Relaxed surfaces of Fe4Ti2O9 (P-1)

Miller indices refer to the conventional cell with roughly a = 5.5 Å, b = 7.5 Å, c = 8.8 Å, alpha = 112.8°, beta = 106.0°, gamma = 96.2°. A slab's termination, or an adsorbate's site, needn't be the most stable one. Unless it was free, the lattice is the bulk crystal's, which may come from another functional.

A (1-10) slab with H added as an adsorbate (32 Fe, 1 H, 72 O and 16 Ti atoms, net moment 1 μB), relaxed in r2SCAN+U with the first 36 atoms held:
121
Lattice="8.8455 0 0 -0.0094 15.1948 0 0 0 23.5514" pbc="T T F"
Fe 7.33 2.447 6.745
Fe 7.348 7.525 6.692
Fe 2.902 10.044 6.745
Fe 2.921 15.123 6.691
Fe 2.875 5.027 6.758
Fe 7.293 12.624 6.758
O 7.401 0.631 7.089
O 1.299 0.817 7.069
O 4.463 0.937 7.089
O 7.366 5.667 7.126
O 1.216 5.833 7.13
O 4.503 5.926 7.123
O 2.973 8.228 7.089
O 5.716 8.415 7.069
O 0.035 8.534 7.089
O 2.939 13.264 7.126
O 5.634 13.431 7.13
O 0.076 13.523 7.122
O 2.938 3.16 7.163
O 5.688 3.339 7.163
O 0.082 3.424 7.153
O 7.356 10.757 7.163
O 1.26 10.936 7.163
O 4.5 11.022 7.153
Ti 1.418 2.409 7.946
Fe 1.444 7.539 7.948
Ti 5.835 10.006 7.946
Fe 5.862 15.136 7.947
Ti 5.853 5.009 7.982
Ti 1.425 12.607 7.981
Ti 4.377 2.404 8.344
Ti 8.795 10.001 8.342
Ti 8.817 5.017 8.388
Fe 4.33 7.531 8.355
Ti 4.389 12.614 8.389
Fe 8.748 15.128 8.353
O 5.724 1.536 9.324
O 0.163 1.656 9.345
O 2.814 1.704 9.339
O 4.442 4.169 9.304
O 7.282 4.273 9.298
O 4.582 9.25 9.341
O 7.244 9.296 9.33
O 0.027 11.741 9.303
O 2.852 11.861 9.294
O 7.22 14.326 9.333
O 1.354 4.054 9.39
O 5.81 6.556 9.367
O 0.004 6.702 9.383
O 2.756 6.767 9.396
O 1.299 9.075 9.362
O 5.781 11.638 9.387
O 1.389 14.149 9.378
O 4.4 14.286 9.361
Fe 7.342 2.482 10.193
Fe 2.936 5.021 10.21
Fe 7.263 7.533 10.247
Fe 2.914 10.092 10.207
Fe 7.359 12.643 10.2
Fe 2.848 15.118 10.23
Fe 1.256 2.468 10.837
Fe 5.736 5.035 10.82
Fe 1.393 7.576 10.811
Fe 5.699 10.076 10.838
Fe 1.321 12.577 10.844
Fe 5.811 15.142 10.819
O 1.464 0.757 11.731
O 4.121 0.852 11.745
O 7.315 1.003 11.709
O 5.781 3.234 11.723
O 2.839 3.439 11.693
O 1.394 5.791 11.739
O 4.053 5.825 11.726
O 7.344 6.008 11.699
O 5.888 8.32 11.666
O 8.641 8.375 11.683
O 2.843 8.539 11.694
O 7.298 11.007 11.694
O 5.822 13.282 11.744
O 8.482 13.425 11.714
O 2.926 13.607 11.71
O 8.614 3.338 11.79
O 1.372 10.802 11.777
O 4.187 10.929 11.768
Ti 4.304 2.523 12.541
Ti 8.675 5.102 12.71
Fe 4.312 7.561 12.703
Ti 8.68 10.064 12.674
Ti 4.3 12.66 12.712
Fe 8.721 15.136 12.693
Ti 7.234 2.455 13.076
Ti 2.804 5.085 13.117
Fe 7.191 7.555 13.116
Ti 2.791 10.079 13.093
Ti 7.226 12.639 13.1
Fe 2.761 15.092 13.072
O 5.648 1.83 13.905
O 4.125 4.04 13.91
O 7.368 4.145 13.887
O 1.279 4.352 13.923
O 4.148 9.154 13.94
O 7.433 9.245 13.945
O 1.286 9.408 13.945
O 8.575 11.646 13.909
O 2.96 11.744 13.912
O 5.709 11.921 13.934
O 8.512 1.543 14.02
O 8.596 6.551 13.978
O 2.927 6.669 13.999
O 5.664 6.847 13.964
O 4.187 14.178 13.965
O 7.375 14.24 13.977
O 1.25 14.459 13.984
O 2.96 1.666 14.128
Fe 5.723 5.029 14.299
Fe 5.774 10.05 14.322
Fe 1.316 12.635 14.316
Fe 5.758 15.147 14.272
Fe 1.218 2.528 14.371
Fe 1.289 7.553 14.374
H 3.578 1.705 14.868

A (1-10) slab with H added as an adsorbate (32 Fe, 1 H, 72 O and 16 Ti atoms, net moment 1 μB), relaxed in r2SCAN+U with the first 36 atoms held:
121
Lattice="8.8455 0 0 -0.0094 15.1948 0 0 0 23.5514" pbc="T T F"
Fe 7.33 2.447 6.745
Fe 7.348 7.525 6.692
Fe 2.902 10.044 6.745
Fe 2.921 15.123 6.691
Fe 2.875 5.027 6.758
Fe 7.293 12.624 6.758
O 7.401 0.631 7.089
O 1.299 0.817 7.069
O 4.463 0.937 7.089
O 7.366 5.667 7.126
O 1.216 5.833 7.13
O 4.503 5.926 7.123
O 2.973 8.228 7.089
O 5.716 8.415 7.069
O 0.035 8.534 7.089
O 2.939 13.264 7.126
O 5.634 13.431 7.13
O 0.076 13.523 7.122
O 2.938 3.16 7.163
O 5.688 3.339 7.163
O 0.082 3.424 7.153
O 7.356 10.757 7.163
O 1.26 10.936 7.163
O 4.5 11.022 7.153
Ti 1.418 2.409 7.946
Fe 1.444 7.539 7.948
Ti 5.835 10.006 7.946
Fe 5.862 15.136 7.947
Ti 5.853 5.009 7.982
Ti 1.425 12.607 7.981
Ti 4.377 2.404 8.344
Ti 8.795 10.001 8.342
Ti 8.817 5.017 8.388
Fe 4.33 7.531 8.355
Ti 4.389 12.614 8.389
Fe 8.748 15.128 8.353
O 2.821 1.816 9.332
O 4.457 4.169 9.306
O 7.278 4.272 9.295
O 4.58 9.249 9.342
O 7.245 9.291 9.331
O 0.022 11.721 9.305
O 2.851 11.862 9.297
O 5.717 1.477 9.377
O 0.176 1.649 9.352
O 1.343 4.079 9.392
O 5.813 6.559 9.364
O 0.005 6.707 9.383
O 2.76 6.766 9.396
O 1.304 9.075 9.363
O 5.792 11.627 9.393
O 1.318 14.087 9.376
O 4.508 14.252 9.375
O 7.19 14.369 9.411
Fe 7.334 2.488 10.191
Fe 2.938 5.017 10.201
Fe 7.265 7.533 10.241
Fe 2.914 10.098 10.21
Fe 7.381 12.608 10.211
Fe 2.787 15.138 10.203
Fe 1.296 2.438 10.825
Fe 5.738 5.038 10.816
Fe 1.396 7.572 10.805
Fe 5.7 10.07 10.834
Fe 1.311 12.583 10.838
Fe 5.785 15.128 10.784
O 4.209 0.809 11.72
O 7.241 0.933 11.71
O 5.781 3.231 11.725
O 2.856 3.422 11.698
O 1.398 5.779 11.73
O 4.053 5.816 11.723
O 7.354 6 11.692
O 5.893 8.312 11.664
O 8.645 8.376 11.682
O 2.847 8.531 11.693
O 7.297 11.027 11.691
O 8.491 13.423 11.73
O 1.429 0.802 11.804
O 8.613 3.309 11.777
O 1.378 10.806 11.779
O 4.199 10.918 11.776
O 5.825 13.379 11.759
O 2.913 13.513 11.762
Ti 4.322 2.515 12.546
Ti 8.685 5.081 12.687
Fe 4.32 7.551 12.696
Ti 8.687 10.062 12.672
Ti 4.282 12.655 12.732
Fe 8.72 15.124 12.721
Fe 2.763 15.065 13.011
Ti 7.229 2.449 13.075
Ti 2.811 5.07 13.114
Fe 7.204 7.545 13.109
Ti 2.8 10.066 13.092
Ti 7.242 12.641 13.119
O 5.657 1.821 13.914
O 4.14 4.031 13.905
O 7.367 4.131 13.878
O 1.285 4.329 13.904
O 4.15 9.137 13.94
O 7.436 9.242 13.934
O 1.287 9.395 13.937
O 8.589 11.646 13.914
O 2.982 11.717 13.943
O 5.729 11.913 13.929
O 8.492 1.528 14.02
O 8.604 6.531 13.965
O 2.932 6.651 13.998
O 5.674 6.841 13.959
O 4.187 14.179 13.967
O 7.382 14.229 14.011
O 1.263 14.449 13.985
O 2.976 1.639 14.09
Fe 1.227 2.494 14.325
Fe 5.733 5.029 14.302
Fe 5.774 10.04 14.314
Fe 1.339 12.627 14.327
Fe 5.761 15.136 14.301
Fe 1.293 7.537 14.362
H 3.553 1.631 14.861

A (1-10) slab with H added as an adsorbate (32 Fe, 1 H, 72 O and 16 Ti atoms, net moment 1 μB), relaxed in r2SCAN+U with the first 36 atoms held:
121
Lattice="8.8455 0 0 -0.0094 15.1948 0 0 0 23.5514" pbc="T T F"
Fe 7.33 2.447 6.745
Fe 7.348 7.525 6.692
Fe 2.902 10.044 6.745
Fe 2.921 15.123 6.691
Fe 2.875 5.027 6.758
Fe 7.293 12.624 6.758
O 7.401 0.631 7.089
O 1.299 0.817 7.069
O 4.463 0.937 7.089
O 7.366 5.667 7.126
O 1.216 5.833 7.13
O 4.503 5.926 7.123
O 2.973 8.228 7.089
O 5.716 8.415 7.069
O 0.035 8.534 7.089
O 2.939 13.264 7.126
O 5.634 13.431 7.13
O 0.076 13.523 7.122
O 2.938 3.16 7.163
O 5.688 3.339 7.163
O 0.082 3.424 7.153
O 7.356 10.757 7.163
O 1.26 10.936 7.163
O 4.5 11.022 7.153
Ti 1.418 2.409 7.946
Fe 1.444 7.539 7.948
Ti 5.835 10.006 7.946
Fe 5.862 15.136 7.947
Ti 5.853 5.009 7.982
Ti 1.425 12.607 7.981
Ti 4.377 2.404 8.344
Ti 8.795 10.001 8.342
Ti 8.817 5.017 8.388
Fe 4.33 7.531 8.355
Ti 4.389 12.614 8.389
Fe 8.748 15.128 8.353
O 5.73 1.484 9.347
O 0.157 1.664 9.329
O 2.823 1.701 9.332
O 4.462 4.15 9.302
O 7.282 4.278 9.293
O 4.585 9.254 9.338
O 7.247 9.298 9.325
O 0.036 11.748 9.3
O 2.852 11.872 9.291
O 1.363 4.056 9.381
O 5.804 6.544 9.368
O 0.002 6.705 9.378
O 2.758 6.767 9.389
O 1.303 9.084 9.356
O 5.779 11.649 9.381
O 1.378 14.143 9.374
O 4.414 14.297 9.392
O 7.179 14.362 9.396
Fe 7.331 2.505 10.202
Fe 2.958 5.016 10.214
Fe 7.247 7.522 10.242
Fe 2.917 10.1 10.197
Fe 7.377 12.613 10.224
Fe 2.82 15.119 10.284
Fe 1.28 2.493 10.829
Fe 1.394 7.574 10.798
Fe 5.688 10.09 10.844
Fe 1.301 12.588 10.84
Fe 5.797 15.165 10.797
Fe 5.739 4.984 10.856
O 1.426 0.743 11.64
O 4.246 0.812 11.651
O 7.266 0.954 11.674
O 2.873 3.453 11.673
O 1.406 5.8 11.717
O 4.071 5.845 11.707
O 7.349 6.011 11.696
O 5.895 8.33 11.657
O 8.648 8.394 11.67
O 2.845 8.544 11.677
O 7.293 11.05 11.668
O 5.823 13.399 11.741
O 8.513 13.444 11.741
O 2.875 13.592 11.731
O 5.811 3.224 11.786
O 8.621 3.347 11.761
O 1.365 10.829 11.77
O 4.187 10.933 11.759
Fe 8.723 15.191 12.602
Ti 4.237 2.455 12.686
Ti 8.71 5.102 12.7
Fe 4.328 7.558 12.693
Ti 8.673 10.074 12.656
Ti 4.256 12.722 12.751
Ti 7.213 2.496 13.076
Ti 2.832 5.093 13.105
Fe 7.206 7.556 13.101
Ti 2.813 10.063 13.052
Ti 7.215 12.7 13.12
Fe 2.761 15.175 13.107
O 8.587 1.533 13.922
O 2.989 1.719 13.938
O 5.71 1.824 13.936
O 4.164 4.09 13.9
O 7.411 4.145 13.911
O 1.297 4.378 13.895
O 4.15 9.153 13.93
O 7.438 9.258 13.921
O 1.286 9.432 13.922
O 2.977 11.718 13.919
O 8.55 11.664 13.911
O 5.72 11.916 13.894
O 8.613 6.565 13.96
O 2.937 6.69 13.974
O 5.681 6.863 13.963
O 4.184 14.092 14.018
O 7.333 14.287 13.994
O 1.152 14.42 14.243
Fe 1.329 2.517 14.262
Fe 5.767 5.048 14.31
Fe 5.776 10.055 14.293
Fe 1.302 7.572 14.353
Fe 1.33 12.504 14.378
Fe 5.682 15.158 14.356
H 0.724 14.869 14.981

A (1-10) slab with H added as an adsorbate (32 Fe, 1 H, 72 O and 16 Ti atoms, net moment 1 μB), relaxed in r2SCAN+U with the first 36 atoms held:
121
Lattice="8.8455 0 0 -0.0094 15.1948 0 0 0 23.5514" pbc="T T F"
Fe 7.33 2.447 6.745
Fe 7.348 7.525 6.692
Fe 2.902 10.044 6.745
Fe 2.921 15.123 6.691
Fe 2.875 5.027 6.758
Fe 7.293 12.624 6.758
O 7.401 0.631 7.089
O 1.299 0.817 7.069
O 4.463 0.937 7.089
O 7.366 5.667 7.126
O 1.216 5.833 7.13
O 4.503 5.926 7.123
O 2.973 8.228 7.089
O 5.716 8.415 7.069
O 0.035 8.534 7.089
O 2.939 13.264 7.126
O 5.634 13.431 7.13
O 0.076 13.523 7.122
O 2.938 3.16 7.163
O 5.688 3.339 7.163
O 0.082 3.424 7.153
O 7.356 10.757 7.163
O 1.26 10.936 7.163
O 4.5 11.022 7.153
Ti 1.418 2.409 7.946
Fe 1.444 7.539 7.948
Ti 5.835 10.006 7.946
Fe 5.862 15.136 7.947
Ti 5.853 5.009 7.982
Ti 1.425 12.607 7.981
Ti 4.377 2.404 8.344
Ti 8.795 10.001 8.342
Ti 8.817 5.017 8.388
Fe 4.33 7.531 8.355
Ti 4.389 12.614 8.389
Fe 8.748 15.128 8.353
O 0.18 1.641 9.331
O 2.854 1.676 9.304
O 1.369 4.106 9.344
O 4.458 4.148 9.307
O 7.274 4.289 9.296
O 4.589 9.255 9.341
O 7.244 9.301 9.335
O 0.032 11.744 9.304
O 2.855 11.866 9.296
O 5.72 1.464 9.363
O 5.803 6.551 9.369
O 0.007 6.719 9.382
O 2.764 6.773 9.398
O 1.303 9.088 9.359
O 5.784 11.646 9.385
O 1.375 14.123 9.374
O 4.411 14.28 9.408
O 7.173 14.35 9.397
Fe 7.333 2.507 10.193
Fe 2.942 5.007 10.207
Fe 7.254 7.51 10.244
Fe 2.917 10.093 10.199
Fe 7.37 12.604 10.207
Fe 2.785 15.138 10.254
Fe 1.375 2.436 10.816
Fe 5.748 4.988 10.848
Fe 1.405 7.566 10.795
Fe 5.713 10.064 10.835
Fe 1.335 12.574 10.842
Fe 5.779 15.162 10.785
O 1.488 0.582 11.712
O 4.217 0.781 11.707
O 7.252 0.939 11.669
O 2.921 3.455 11.707
O 1.418 5.79 11.72
O 4.079 5.841 11.715
O 7.354 6.016 11.703
O 5.906 8.323 11.667
O 8.664 8.391 11.677
O 2.856 8.547 11.686
O 7.303 11.038 11.683
O 5.837 13.386 11.746
O 8.508 13.412 11.718
O 5.809 3.219 11.795
O 8.57 3.367 11.8
O 1.383 10.825 11.792
O 4.213 10.932 11.764
O 2.921 13.559 11.765
Fe 8.681 15.178 12.552
Ti 4.288 2.507 12.7
Ti 8.713 5.067 12.681
Fe 4.342 7.55 12.698
Ti 8.685 10.047 12.656
Ti 4.297 12.662 12.721
Ti 7.258 2.513 13.087
Ti 2.838 5.096 13.105
Fe 7.22 7.533 13.118
Ti 2.819 10.044 13.07
Ti 7.251 12.674 13.11
Fe 2.863 15.157 13.082
O 8.623 1.506 13.909
O 3.005 1.639 13.948
O 5.734 1.818 13.94
O 4.164 4.072 13.934
O 1.309 4.373 13.899
O 4.172 9.152 13.937
O 7.449 9.25 13.926
O 1.3 9.42 13.939
O 3.017 11.712 13.932
O 8.564 11.651 13.929
O 5.745 11.931 13.916
O 7.409 4.138 13.953
O 8.614 6.551 13.973
O 2.947 6.689 13.979
O 5.685 6.853 13.975
O 4.216 14.147 13.99
O 7.412 14.274 13.981
Fe 1.364 2.509 14.212
O 1.285 14.413 14.152
Fe 5.769 5.044 14.347
Fe 5.794 10.058 14.303
Fe 5.764 15.153 14.349
Fe 1.3 7.55 14.364
Fe 1.353 12.474 14.354
H 0.862 14.967 14.82

A (1-10) slab with H added as an adsorbate (32 Fe, 1 H, 72 O and 16 Ti atoms, net moment 1 μB), relaxed in r2SCAN+U with the first 36 atoms held:
121
Lattice="8.8455 0 0 -0.0094 15.1948 0 0 0 23.5514" pbc="T T F"
Fe 7.33 2.447 6.745
Fe 7.348 7.525 6.692
Fe 2.902 10.044 6.745
Fe 2.921 15.123 6.691
Fe 2.875 5.027 6.758
Fe 7.293 12.624 6.758
O 7.401 0.631 7.089
O 1.299 0.817 7.069
O 4.463 0.937 7.089
O 7.366 5.667 7.126
O 1.216 5.833 7.13
O 4.503 5.926 7.123
O 2.973 8.228 7.089
O 5.716 8.415 7.069
O 0.035 8.534 7.089
O 2.939 13.264 7.126
O 5.634 13.431 7.13
O 0.076 13.523 7.122
O 2.938 3.16 7.163
O 5.688 3.339 7.163
O 0.082 3.424 7.153
O 7.356 10.757 7.163
O 1.26 10.936 7.163
O 4.5 11.022 7.153
Ti 1.418 2.409 7.946
Fe 1.444 7.539 7.948
Ti 5.835 10.006 7.946
Fe 5.862 15.136 7.947
Ti 5.853 5.009 7.982
Ti 1.425 12.607 7.981
Ti 4.377 2.404 8.344
Ti 8.795 10.001 8.342
Ti 8.817 5.017 8.388
Fe 4.33 7.531 8.355
Ti 4.389 12.614 8.389
Fe 8.748 15.128 8.353
O 5.721 1.527 9.325
O 0.164 1.663 9.343
O 2.812 1.706 9.341
O 4.454 4.164 9.305
O 7.281 4.279 9.298
O 4.583 9.254 9.341
O 7.244 9.298 9.331
O 0.03 11.741 9.305
O 2.852 11.863 9.296
O 7.221 14.321 9.336
O 1.359 4.058 9.389
O 5.804 6.55 9.37
O 0.002 6.707 9.382
O 2.757 6.771 9.396
O 1.302 9.083 9.361
O 5.781 11.641 9.388
O 1.386 14.143 9.376
O 4.384 14.281 9.363
Fe 7.334 2.496 10.193
Fe 2.953 5.018 10.217
Fe 7.25 7.522 10.244
Fe 2.916 10.097 10.2
Fe 7.365 12.633 10.194
Fe 2.839 15.122 10.239
Fe 1.276 2.483 10.838
Fe 1.395 7.577 10.8
Fe 5.695 10.084 10.837
Fe 1.318 12.587 10.837
Fe 5.772 15.146 10.793
Fe 5.737 4.997 10.851
O 1.436 0.722 11.691
O 4.121 0.848 11.737
O 7.29 1.027 11.665
O 2.857 3.462 11.694
O 1.401 5.812 11.731
O 4.065 5.845 11.721
O 7.345 6.021 11.7
O 5.892 8.333 11.664
O 8.649 8.397 11.678
O 2.844 8.555 11.688
O 7.295 11.034 11.689
O 8.485 13.437 11.714
O 5.785 3.236 11.796
O 8.627 3.364 11.772
O 1.368 10.834 11.793
O 4.185 10.944 11.766
O 5.805 13.315 11.754
O 2.883 13.622 11.762
Fe 8.657 0.002 12.545
Ti 4.253 2.5 12.679
Ti 8.698 5.11 12.704
Fe 4.327 7.564 12.699
Ti 8.672 10.067 12.657
Ti 4.277 12.686 12.716
Fe 2.838 0.014 13.083
Ti 7.228 2.492 13.084
Ti 2.817 5.109 13.116
Fe 7.196 7.559 13.113
Ti 2.803 10.062 13.076
Ti 7.208 12.676 13.103
O 8.594 1.529 13.939
O 5.714 1.83 13.94
O 4.132 4.088 13.934
O 7.397 4.157 13.906
O 1.286 4.392 13.912
O 4.161 9.165 13.934
O 7.433 9.261 13.933
O 1.287 9.435 13.946
O 2.988 11.727 13.931
O 8.542 11.664 13.921
O 5.709 11.949 13.942
O 2.971 1.673 13.984
O 8.601 6.572 13.971
O 2.93 6.705 13.985
O 5.673 6.858 13.968
O 4.168 14.172 13.984
O 7.37 14.293 13.956
O 1.237 14.44 14.119
Fe 1.332 2.533 14.262
Fe 5.748 5.042 14.319
Fe 5.78 10.075 14.314
Fe 1.327 12.503 14.334
Fe 5.724 15.16 14.342
Fe 1.289 7.573 14.373
H 0.817 14.962 14.814

A (1-10) slab (32 Fe, 72 O and 16 Ti atoms), relaxed in r2SCAN+U with the first 36 atoms held:
120
Lattice="8.8455 0 0 -0.0094 15.1948 0 0 0 23.5514" pbc="T T F"
Fe 7.33 2.447 6.745
Fe 7.348 7.525 6.692
Fe 2.902 10.044 6.745
Fe 2.921 15.123 6.691
Fe 2.875 5.027 6.758
Fe 7.293 12.624 6.758
O 7.401 0.631 7.089
O 1.299 0.817 7.069
O 4.463 0.937 7.089
O 7.366 5.667 7.126
O 1.216 5.833 7.13
O 4.503 5.926 7.123
O 2.973 8.228 7.089
O 5.716 8.415 7.069
O 0.035 8.534 7.089
O 2.939 13.264 7.126
O 5.634 13.431 7.13
O 0.076 13.523 7.122
O 2.938 3.16 7.163
O 5.688 3.339 7.163
O 0.082 3.424 7.153
O 7.356 10.757 7.163
O 1.26 10.936 7.163
O 4.5 11.022 7.153
Ti 1.418 2.409 7.946
Fe 1.444 7.539 7.948
Ti 5.835 10.006 7.946
Fe 5.862 15.136 7.947
Ti 5.853 5.009 7.982
Ti 1.425 12.607 7.981
Ti 4.377 2.404 8.344
Ti 8.795 10.001 8.342
Ti 8.817 5.017 8.388
Fe 4.33 7.531 8.355
Ti 4.389 12.614 8.389
Fe 8.748 15.128 8.353
O 0.165 1.657 9.337
O 2.826 1.702 9.328
O 4.457 4.152 9.299
O 7.282 4.275 9.29
O 4.583 9.256 9.337
O 7.244 9.299 9.328
O 0.03 11.749 9.299
O 2.854 11.873 9.29
O 5.727 1.485 9.356
O 1.362 4.053 9.382
O 5.805 6.546 9.368
O 0.003 6.704 9.378
O 2.758 6.769 9.392
O 1.299 9.082 9.357
O 5.779 11.65 9.381
O 1.377 14.143 9.368
O 4.422 14.301 9.379
O 7.176 14.367 9.392
Fe 7.34 2.501 10.202
Fe 2.954 5.018 10.214
Fe 7.254 7.52 10.246
Fe 2.911 10.1 10.201
Fe 7.372 12.616 10.214
Fe 2.826 15.117 10.246
Fe 1.276 2.482 10.838
Fe 1.393 7.577 10.807
Fe 5.695 10.079 10.839
Fe 5.812 15.175 10.806
Fe 5.737 4.997 10.852
Fe 1.307 12.595 10.85
O 1.473 0.731 11.661
O 4.227 0.795 11.674
O 7.272 0.954 11.684
O 2.868 3.448 11.672
O 1.404 5.798 11.725
O 4.065 5.842 11.715
O 7.349 6.015 11.696
O 5.89 8.328 11.661
O 8.645 8.394 11.675
O 2.843 8.551 11.685
O 7.286 11.046 11.673
O 5.822 13.396 11.723
O 8.484 13.44 11.716
O 2.92 13.612 11.695
O 5.794 3.224 11.762
O 8.618 3.348 11.754
O 1.366 10.822 11.763
O 4.191 10.945 11.752
Ti 4.258 2.483 12.665
Ti 8.7 5.096 12.711
Fe 4.319 7.565 12.699
Ti 8.675 10.081 12.665
Ti 4.271 12.693 12.709
Fe 8.737 15.163 12.699
Ti 7.224 2.49 13.07
Ti 2.813 5.091 13.106
Fe 7.204 7.557 13.105
Ti 2.795 10.087 13.07
Ti 7.23 12.69 13.106
Fe 2.776 15.154 13.104
O 8.574 1.574 13.929
O 3.014 1.665 13.922
O 5.71 1.833 13.927
O 4.148 4.075 13.899
O 7.388 4.16 13.89
O 1.292 4.34 13.891
O 4.145 9.171 13.929
O 7.431 9.263 13.922
O 1.283 9.431 13.928
O 8.565 11.674 13.899
O 2.961 11.758 13.888
O 5.709 11.938 13.889
O 8.614 6.563 13.964
O 2.931 6.683 13.983
O 5.675 6.867 13.963
O 4.185 14.159 13.962
O 7.349 14.281 13.983
O 1.247 14.464 13.964
Fe 1.356 2.473 14.296
Fe 5.746 5.051 14.309
Fe 5.773 10.071 14.294
Fe 1.319 12.648 14.308
Fe 1.3 7.572 14.363
Fe 5.717 15.17 14.361
